Relaxed crystal structures

SrCaInN (Cmcm), relaxed in r2SCAN:
{"group": "Cmcm", "cell": {"a": 3.648, "b": 21.54, "c": 4.967}, "sites": [["Sr", "4c", 0, 0.1216, 0.25], ["Ca", "4c", 0, 0.2766, 0.25], ["In", "4c", 0, 0.4652, 0.25], ["N", "4c", 0, 0.7032, 0.25]]}

SrZnSbH (P3m1), relaxed in r2SCAN:
{"group": "P3m1", "cell": {"a": 4.443, "c": 5.001}, "sites": [["Sr", "1a", 0, 0, 0], ["Zn", "1c", "2/3", "1/3", 0.5914], ["Sb", "1b", "1/3", "2/3", 0.4549], ["H", "1c", "2/3", "1/3", 0.9295]]}

SrZnBiF (P4/nmm), relaxed in r2SCAN:
{"group": "P4/nmm", "origin": 2, "cell": {"a": 4.366, "c": 9.567}, "sites": [["Sr", "2c", 0.25, 0.25, 0.1337], ["Zn", "2b", 0.75, 0.25, 0.5], ["Bi", "2c", 0.25, 0.25, 0.6835], ["F", "2a", 0.75, 0.25, 0]]}

SrHgSbF (P4/nmm), relaxed in r2SCAN:
{"group": "P4/nmm", "origin": 2, "cell": {"a": 4.507, "c": 9.402}, "sites": [["Sr", "2c", 0.25, 0.25, 0.1283], ["Hg", "2b", 0.75, 0.25, 0.5], ["Sb", "2c", 0.25, 0.25, 0.7004], ["F", "2a", 0.75, 0.25, 0]]}

SrCdSbAs (Pnma), relaxed in r2SCAN:
{"group": "Pnma", "cell": {"a": 22.914, "b": 4.37, "c": 4.406}, "sites": [["Sr", "4c", 0.1151, 0.25, 0.7269], ["Cd", "4c", 0.25, 0.25, 0.2265], ["As", "4c", 0.326, 0.25, 0.7269], ["Sb", "4c", 0.0013, 0.25, 0.2199]]}

SrZnSbAs (Pnma), relaxed in r2SCAN:
{"group": "Pnma", "cell": {"a": 22.256, "b": 4.263, "c": 4.289}, "sites": [["Sr", "4c", 0.1205, 0.25, 0.733], ["Zn", "4c", 0.2499, 0.25, 0.2328], ["As", "4c", 0.3165, 0.25, 0.7329], ["Sb", "4c", 0.0009, 0.25, 0.2272]]}

SrZnBiSb (Pnma), relaxed in r2SCAN:
{"group": "Pnma", "cell": {"a": 22.867, "b": 4.508, "c": 4.534}, "sites": [["Sr", "4c", 0.1203, 0.25, 0.7393], ["Zn", "4c", 0.25, 0.25, 0.2388], ["Sb", "4c", 0.3206, 0.25, 0.739], ["Bi", "4c", 0.001, 0.25, 0.2284]]}

SrCdBiSb (Pnma), relaxed in r2SCAN:
{"group": "Pnma", "cell": {"a": 23.544, "b": 4.599, "c": 4.612}, "sites": [["Sr", "4c", 0.1144, 0.25, 0.7364], ["Cd", "4c", 0.25, 0.25, 0.2358], ["Sb", "4c", 0.3296, 0.25, 0.7361], ["Bi", "4c", 0.001, 0.25, 0.2247]]}

SrMgBiSb (Pnma), relaxed in r2SCAN:
{"group": "Pnma", "cell": {"a": 23.845, "b": 4.592, "c": 4.6}, "sites": [["Sr", "4c", 0.1122, 0.25, 0.7363], ["Mg", "4c", 0.25, 0.25, 0.2368], ["Sb", "4c", 0.3238, 0.25, 0.7367], ["Bi", "4c", 0.0009, 0.25, 0.2258]]}
